Relaxed surfaces of AlNbO4 (P-421m)

Miller indices refer to the conventional cell with roughly a = 4.6 Å, c = 5.9 Å. A slab's termination, or an adsorbate's site, needn't be the most stable one. Unless it was free, the lattice is the bulk crystal's, which may come from another functional.

A (110) slab (6 Al, 6 Nb and 24 O atoms), relaxed in r2SCAN:
36
Lattice="5.9191 0 0 0 6.4676 0 0 0 23.8572" pbc="T T F"
O 0.635 4.856 7.426
O 3.709 4.851 7.526
O 5.2 0.401 8.542
O 2.146 2.776 8.501
Nb 2.122 4.856 8.453
O 2.161 0.441 8.592
O 5.221 2.854 8.578
Al 5.175 4.855 8.682
Al 0.719 1.61 8.82
Nb 3.758 1.644 8.838
O 3.756 4.83 9.987
O 0.725 4.851 10.009
O 0.682 1.616 10.64
O 3.763 1.622 10.698
Nb 2.057 1.607 11.94
Al 5.19 1.622 11.939
O 5.242 3.503 11.938
O 2.215 3.551 11.938
Al 0.805 4.84 11.938
Nb 3.886 4.847 11.939
O 2.222 6.142 11.941
O 5.224 6.205 11.94
O 0.682 1.618 13.238
O 3.763 1.625 13.181
O 0.723 4.849 13.869
O 3.755 4.826 13.891
Nb 3.756 1.646 15.042
Al 0.718 1.61 15.059
Al 5.173 4.855 15.195
O 2.16 0.441 15.283
O 5.197 0.401 15.335
O 5.221 2.854 15.303
O 2.143 2.775 15.38
Nb 2.12 4.856 15.425
O 3.707 4.852 16.351
O 0.634 4.857 16.451

A (110) slab with H2O added as an adsorbate (6 Al, 2 H, 6 Nb and 25 O atoms), relaxed in r2SCAN with the first 12 atoms held:
39
Lattice="5.9191 0 0 0 6.4676 0 0 0 23.8572" pbc="T T F"
O 0.633 4.871 6.169
O 3.708 4.781 6.272
Nb 2.119 4.886 7.196
O 2.187 0.438 7.29
O 5.144 0.388 7.32
O 2.109 2.766 7.295
O 5.283 2.829 7.283
Al 5.172 4.902 7.423
Al 0.715 1.543 7.565
Nb 3.757 1.771 7.576
O 3.759 4.753 8.725
O 0.726 4.88 8.749
O 0.733 1.592 9.407
O 3.764 1.662 9.428
Al 0.771 4.846 10.58
Al 5.188 1.608 10.691
O 5.231 3.523 10.699
O 2.181 3.584 10.712
Nb 3.84 4.817 10.652
O 2.196 6.11 10.707
O 5.184 6.172 10.676
Nb 2.136 1.599 10.799
O 3.729 1.601 11.948
O 0.638 1.618 11.956
O 0.681 4.844 12.573
O 3.728 4.831 12.717
Al 0.687 1.641 13.729
Nb 2.004 4.791 13.936
Al 5.14 4.811 13.912
O 5.267 0.341 13.976
O 2.095 0.428 13.967
O 2.092 2.821 13.988
O 5.167 2.86 14.021
Nb 3.756 1.485 14.109
O 0.654 4.852 15.146
O 3.738 4.906 15.19
O 3.634 1.509 16.023
H 3.836 5.413 16.001
H 4.064 2.162 16.583

A (110) slab with H2O added as an adsorbate (6 Al, 2 H, 6 Nb and 25 O atoms), relaxed in r2SCAN with the first 12 atoms held:
39
Lattice="5.9191 0 0 0 6.4676 0 0 0 23.8572" pbc="T T F"
O 0.633 4.871 6.169
O 3.708 4.781 6.272
Nb 2.119 4.886 7.196
O 2.187 0.438 7.29
O 5.144 0.388 7.32
O 2.109 2.766 7.295
O 5.283 2.829 7.283
Al 5.172 4.902 7.423
Al 0.715 1.543 7.565
Nb 3.757 1.771 7.576
O 3.759 4.753 8.725
O 0.726 4.88 8.749
O 0.696 1.588 9.391
O 3.763 1.647 9.434
Al 0.793 4.834 10.647
Nb 2.08 1.609 10.705
Al 5.177 1.622 10.695
O 5.235 3.511 10.677
O 2.205 3.553 10.669
Nb 3.868 4.842 10.67
O 2.212 6.125 10.693
O 5.21 6.193 10.689
O 3.742 1.596 11.952
O 0.66 1.664 11.953
O 0.727 4.784 12.598
O 3.738 4.794 12.648
Al 0.705 1.66 13.744
O 2.086 0.428 13.916
O 5.29 0.354 13.924
Nb 3.754 1.441 13.884
Al 5.145 4.786 13.904
O 2.131 2.777 14.137
O 5.139 2.831 14.088
Nb 2.077 4.777 14.11
O 3.687 5.015 15.11
O 0.611 4.87 15.167
H 3.72 6.342 15.909
O 3.68 0.896 16.055
H 4.453 1.149 16.57

A (110) slab with H2O added as an adsorbate (6 Al, 2 H, 6 Nb and 25 O atoms), relaxed in r2SCAN with the first 12 atoms held:
39
Lattice="5.9191 0 0 0 6.4676 0 0 0 23.8572" pbc="T T F"
O 0.633 4.871 6.169
O 3.708 4.781 6.272
Nb 2.119 4.886 7.196
O 2.187 0.438 7.29
O 5.144 0.388 7.32
O 2.109 2.766 7.295
O 5.283 2.829 7.283
Al 5.172 4.902 7.423
Al 0.715 1.543 7.565
Nb 3.757 1.771 7.576
O 3.759 4.753 8.725
O 0.726 4.88 8.749
O 0.684 1.628 9.393
O 3.758 1.683 9.427
O 2.231 6.153 10.638
O 5.234 6.2 10.636
Nb 2.034 1.618 10.726
Al 5.188 1.617 10.664
O 5.241 3.513 10.735
O 2.22 3.574 10.727
Al 0.811 4.872 10.671
Nb 3.883 4.85 10.656
O 3.772 1.542 11.876
O 0.698 1.595 12.035
O 0.749 4.931 12.612
O 3.756 5.004 12.636
Nb 3.8 1.551 13.732
O 2.259 2.848 13.941
O 5.124 2.912 13.891
Al 5.206 4.866 13.893
Al 0.744 1.695 13.977
O 5.262 0.404 14.124
Nb 2.189 4.874 14.12
O 2.17 0.49 14.172
O 3.744 4.865 15.091
O 0.675 4.698 15.191
O 0.576 2.169 15.891
H 0.588 3.179 15.855
H 1.27 1.876 16.489

A (110) slab with H2O added as an adsorbate (6 Al, 2 H, 6 Nb and 25 O atoms), relaxed in r2SCAN with the first 12 atoms held:
39
Lattice="5.9191 0 0 0 6.4676 0 0 0 23.8572" pbc="T T F"
O 0.633 4.871 6.169
O 3.708 4.781 6.272
Nb 2.119 4.886 7.196
O 2.187 0.438 7.29
O 5.144 0.388 7.32
O 2.109 2.766 7.295
O 5.283 2.829 7.283
Al 5.172 4.902 7.423
Al 0.715 1.543 7.565
Nb 3.757 1.771 7.576
O 3.759 4.753 8.725
O 0.726 4.88 8.749
O 0.7 1.609 9.392
O 3.767 1.674 9.435
Al 0.796 4.863 10.646
Nb 2.085 1.603 10.707
Al 5.181 1.609 10.696
O 5.256 3.51 10.712
O 2.189 3.573 10.71
Nb 3.87 4.816 10.67
O 2.23 6.142 10.654
O 5.188 6.194 10.654
O 0.664 1.544 11.953
O 3.742 1.639 11.954
O 0.723 4.945 12.599
O 3.736 4.871 12.648
Al 0.707 1.568 13.744
Nb 3.754 1.805 13.887
O 2.076 2.806 13.945
O 5.3 2.881 13.901
Al 5.139 4.92 13.9
O 2.158 0.448 14.1
O 5.148 0.419 14.108
Nb 2.067 4.919 14.111
O 3.684 4.689 15.111
O 0.601 4.831 15.167
H 3.722 3.379 15.897
O 3.698 2.353 16.056
H 4.482 2.128 16.568

A (110) slab with H2O added as an adsorbate (6 Al, 2 H, 6 Nb and 25 O atoms), relaxed in r2SCAN with the first 12 atoms held:
39
Lattice="5.9191 0 0 0 6.4676 0 0 0 23.8572" pbc="T T F"
O 0.633 4.871 6.169
O 3.708 4.781 6.272
Nb 2.119 4.886 7.196
O 2.187 0.438 7.29
O 5.144 0.388 7.32
O 2.109 2.766 7.295
O 5.283 2.829 7.283
Al 5.172 4.902 7.423
Al 0.715 1.543 7.565
Nb 3.757 1.771 7.576
O 3.759 4.753 8.725
O 0.726 4.88 8.749
O 0.684 1.573 9.394
O 3.76 1.644 9.425
Nb 2.034 1.603 10.728
Al 5.189 1.626 10.661
O 2.202 3.548 10.657
O 5.272 3.509 10.659
Al 0.806 4.825 10.668
Nb 3.879 4.826 10.66
O 2.239 6.124 10.707
O 5.198 6.198 10.715
O 3.773 1.693 11.872
O 0.704 1.628 12.035
O 3.752 4.658 12.637
O 0.742 4.805 12.614
Nb 3.794 1.711 13.727
O 5.119 0.346 13.917
O 2.264 0.389 13.895
Al 5.195 4.849 13.896
Al 0.744 1.539 13.977
O 5.273 2.844 14.104
Nb 2.175 4.84 14.125
O 2.172 2.75 14.221
O 3.737 4.856 15.089
O 0.663 5.003 15.196
H 0.607 0.068 15.873
O 0.602 1.075 15.891
H 1.299 1.372 16.482

A (110) slab with H2O added as an adsorbate (6 Al, 2 H, 6 Nb and 25 O atoms), relaxed in r2SCAN with the first 12 atoms held:
39
Lattice="5.9191 0 0 0 6.4676 0 0 0 23.8572" pbc="T T F"
O 0.633 4.871 6.169
O 3.708 4.781 6.272
Nb 2.119 4.886 7.196
O 2.187 0.438 7.29
O 5.144 0.388 7.32
O 2.109 2.766 7.295
O 5.283 2.829 7.283
Al 5.172 4.902 7.423
Al 0.715 1.543 7.565
Nb 3.757 1.771 7.576
O 3.759 4.753 8.725
O 0.726 4.88 8.749
O 0.733 1.598 9.407
O 3.765 1.669 9.428
Al 0.772 4.854 10.577
Al 5.187 1.615 10.693
O 5.228 3.526 10.702
O 2.18 3.587 10.712
Nb 3.841 4.829 10.651
O 2.199 6.115 10.699
O 5.189 6.175 10.673
Nb 2.135 1.612 10.796
O 0.639 1.617 11.955
O 3.727 1.606 11.95
O 0.682 4.857 12.568
O 3.723 4.839 12.713
Al 0.687 1.641 13.727
Nb 1.995 4.801 13.935
Al 5.133 4.817 13.904
O 5.254 0.346 13.969
O 2.092 0.431 13.987
O 2.095 2.827 13.974
O 5.175 2.863 14.015
Nb 3.753 1.507 14.112
O 0.644 4.854 15.142
O 3.733 4.9 15.179
O 3.661 1.544 16.028
H 3.829 5.363 16.014
H 4.163 2.146 16.582

A (110) slab (6 Al, 6 Nb and 24 O atoms), relaxed in r2SCAN with the first 12 atoms held:
36
Lattice="5.9191 0 0 0 6.4676 0 0 0 23.8572" pbc="T T F"
O 0.633 4.871 6.169
O 3.708 4.781 6.272
Nb 2.119 4.886 7.196
O 2.187 0.438 7.29
O 5.144 0.388 7.32
O 2.109 2.766 7.295
O 5.283 2.829 7.283
Al 5.172 4.902 7.423
Al 0.715 1.543 7.565
Nb 3.757 1.771 7.576
O 3.759 4.753 8.725
O 0.726 4.88 8.749
O 0.68 1.609 9.384
O 3.764 1.664 9.436
Nb 2.058 1.62 10.676
Al 5.189 1.621 10.68
O 5.238 3.505 10.701
O 2.215 3.559 10.693
Al 0.805 4.856 10.68
Nb 3.884 4.85 10.68
O 2.224 6.147 10.663
O 5.225 6.203 10.658
O 3.763 1.583 11.923
O 0.683 1.622 11.974
O 0.726 4.851 12.608
O 3.757 4.901 12.632
Nb 3.759 1.487 13.782
Al 0.716 1.68 13.793
Al 5.173 4.805 13.936
O 5.157 2.847 14.043
O 5.27 0.402 14.068
O 2.119 0.468 14.063
O 2.178 2.797 14.069
Nb 2.121 4.82 14.161
O 3.709 4.916 15.087
O 0.634 4.837 15.188

A (110) slab with NH3 added as an adsorbate (6 Al, 3 H, 1 N, 6 Nb and 24 O atoms), relaxed in r2SCAN with the first 12 atoms held:
40
Lattice="5.9191 0 0 0 6.4676 0 0 0 23.8572" pbc="T T F"
O 0.633 4.871 6.169
O 3.708 4.781 6.272
Nb 2.119 4.886 7.196
O 2.187 0.438 7.29
O 5.144 0.388 7.32
O 2.109 2.766 7.295
O 5.283 2.829 7.283
Al 5.172 4.902 7.423
Al 0.715 1.543 7.565
Nb 3.757 1.771 7.576
O 3.759 4.753 8.725
O 0.726 4.88 8.749
O 0.696 1.598 9.389
O 3.766 1.655 9.433
Nb 2.082 1.609 10.7
Al 5.182 1.621 10.689
O 5.236 3.511 10.694
O 2.205 3.557 10.688
Al 0.796 4.843 10.659
Nb 3.871 4.843 10.671
O 2.215 6.13 10.68
O 5.213 6.195 10.674
O 3.742 1.589 11.942
O 0.665 1.635 11.955
O 0.726 4.819 12.611
O 3.745 4.854 12.649
Al 0.707 1.677 13.742
Nb 3.761 1.454 13.872
Al 5.165 4.792 13.915
O 2.091 0.447 13.978
O 5.29 0.375 14.014
O 5.158 2.847 14.045
O 2.134 2.785 14.129
Nb 2.109 4.797 14.131
O 3.698 4.952 15.111
O 0.632 4.86 15.195
N 3.712 1.23 16.181
H 3.802 0.216 16.305
H 2.843 1.546 16.594
H 4.472 1.706 16.652

A (110) slab with NH3 added as an adsorbate (6 Al, 3 H, 1 N, 6 Nb and 24 O atoms), relaxed in r2SCAN with the first 12 atoms held:
40
Lattice="5.9191 0 0 0 6.4676 0 0 0 23.8572" pbc="T T F"
O 0.633 4.871 6.169
O 3.708 4.781 6.272
Nb 2.119 4.886 7.196
O 2.187 0.438 7.29
O 5.144 0.388 7.32
O 2.109 2.766 7.295
O 5.283 2.829 7.283
Al 5.172 4.902 7.423
Al 0.715 1.543 7.565
Nb 3.757 1.771 7.576
O 3.759 4.753 8.725
O 0.726 4.88 8.749
O 0.73 1.6 9.405
O 3.763 1.669 9.427
Al 0.771 4.854 10.579
Al 5.184 1.619 10.695
O 5.229 3.531 10.708
O 2.178 3.588 10.715
Nb 3.841 4.836 10.65
O 2.198 6.114 10.699
O 5.187 6.181 10.67
Nb 2.134 1.613 10.794
O 3.72 1.6 11.947
O 0.638 1.613 11.955
O 0.683 4.869 12.577
O 3.729 4.848 12.714
Al 0.683 1.645 13.723
Nb 2.008 4.786 13.939
Al 5.142 4.823 13.911
O 5.272 0.347 13.983
O 2.089 0.451 14.023
O 2.077 2.838 13.966
O 5.169 2.862 14.036
Nb 3.758 1.494 14.117
O 0.657 4.857 15.151
O 3.741 4.901 15.189
H 3.846 5.477 15.952
N 3.619 1.537 16.112
H 2.765 1.376 16.631
H 4.271 2.061 16.682

A (110) slab with NH3 added as an adsorbate (6 Al, 3 H, 1 N, 6 Nb and 24 O atoms), relaxed in r2SCAN with the first 12 atoms held:
40
Lattice="5.9191 0 0 0 6.4676 0 0 0 23.8572" pbc="T T F"
O 0.633 4.871 6.169
O 3.708 4.781 6.272
Nb 2.119 4.886 7.196
O 2.187 0.438 7.29
O 5.144 0.388 7.32
O 2.109 2.766 7.295
O 5.283 2.829 7.283
Al 5.172 4.902 7.423
Al 0.715 1.543 7.565
Nb 3.757 1.771 7.576
O 3.759 4.753 8.725
O 0.726 4.88 8.749
O 0.732 1.599 9.406
O 3.768 1.668 9.427
Al 0.774 4.853 10.579
Al 5.191 1.605 10.693
O 5.245 3.523 10.706
O 2.175 3.592 10.72
Nb 3.844 4.803 10.653
O 2.202 6.116 10.696
O 5.174 6.174 10.675
Nb 2.141 1.595 10.793
O 3.725 1.637 11.944
O 0.647 1.579 11.958
O 0.682 4.891 12.578
O 3.723 4.841 12.714
Al 0.689 1.577 13.728
Nb 1.998 4.911 13.948
Al 5.129 4.918 13.918
O 2.116 0.412 14.016
O 2.077 2.802 14.003
O 5.283 2.882 13.97
O 5.178 0.39 14.059
Nb 3.755 1.773 14.12
O 0.641 4.841 15.151
O 3.729 4.787 15.188
H 3.813 4.15 15.908
N 3.648 1.848 16.122
H 2.776 1.791 16.632
H 4.406 1.555 16.725

A (110) slab with NH3 added as an adsorbate (6 Al, 3 H, 1 N, 6 Nb and 24 O atoms), relaxed in r2SCAN with the first 12 atoms held:
40
Lattice="5.9191 0 0 0 6.4676 0 0 0 23.8572" pbc="T T F"
O 0.633 4.871 6.169
O 3.708 4.781 6.272
Nb 2.119 4.886 7.196
O 2.187 0.438 7.29
O 5.144 0.388 7.32
O 2.109 2.766 7.295
O 5.283 2.829 7.283
Al 5.172 4.902 7.423
Al 0.715 1.543 7.565
Nb 3.757 1.771 7.576
O 3.759 4.753 8.725
O 0.726 4.88 8.749
O 0.696 1.602 9.389
O 3.766 1.67 9.433
Nb 2.082 1.615 10.701
Al 5.18 1.618 10.69
O 5.255 3.512 10.7
O 2.192 3.57 10.696
Nb 3.871 4.828 10.672
Al 0.796 4.86 10.657
O 2.229 6.142 10.668
O 5.193 6.196 10.667
O 3.741 1.648 11.942
O 0.665 1.572 11.954
O 3.744 4.816 12.649
O 0.726 4.914 12.608
Al 0.708 1.554 13.741
Nb 3.76 1.793 13.874
Al 5.158 4.915 13.913
O 2.081 2.789 13.99
O 5.299 2.864 13.993
O 2.148 0.445 14.104
O 5.152 0.397 14.056
Nb 2.099 4.906 14.129
O 3.694 4.748 15.109
O 0.624 4.849 15.193
N 3.722 2.052 16.175
H 3.784 3.074 16.258
H 2.868 1.73 16.614
H 4.504 1.621 16.653

A (110) slab (6 Al, 6 Nb and 24 O atoms), relaxed in r2SCAN with the first 12 atoms held:
36
Lattice="5.9191 0 0 0 6.4676 0 0 0 23.8572" pbc="T T F"
O 0.633 4.871 6.169
O 3.708 4.781 6.272
Nb 2.119 4.886 7.196
O 2.187 0.438 7.29
O 5.144 0.388 7.32
O 2.109 2.766 7.295
O 5.283 2.829 7.283
Al 5.172 4.902 7.423
Al 0.715 1.543 7.565
Nb 3.757 1.771 7.576
O 3.759 4.753 8.725
O 0.726 4.88 8.749
O 0.681 1.592 9.384
O 3.763 1.662 9.435
Nb 2.058 1.613 10.679
Al 5.189 1.62 10.678
O 5.265 3.505 10.678
O 2.201 3.558 10.679
Nb 3.883 4.827 10.679
Al 0.804 4.85 10.679
O 2.238 6.146 10.679
O 5.198 6.202 10.678
O 3.763 1.662 11.922
O 0.681 1.592 11.974
O 3.758 4.752 12.633
O 0.725 4.881 12.608
Al 0.714 1.542 13.793
Nb 3.758 1.773 13.781
Al 5.171 4.902 13.935
O 5.143 0.389 14.037
O 2.187 0.438 14.067
O 2.108 2.767 14.061
O 5.283 2.83 14.075
Nb 2.12 4.886 14.161
O 3.707 4.78 15.087
O 0.633 4.871 15.189
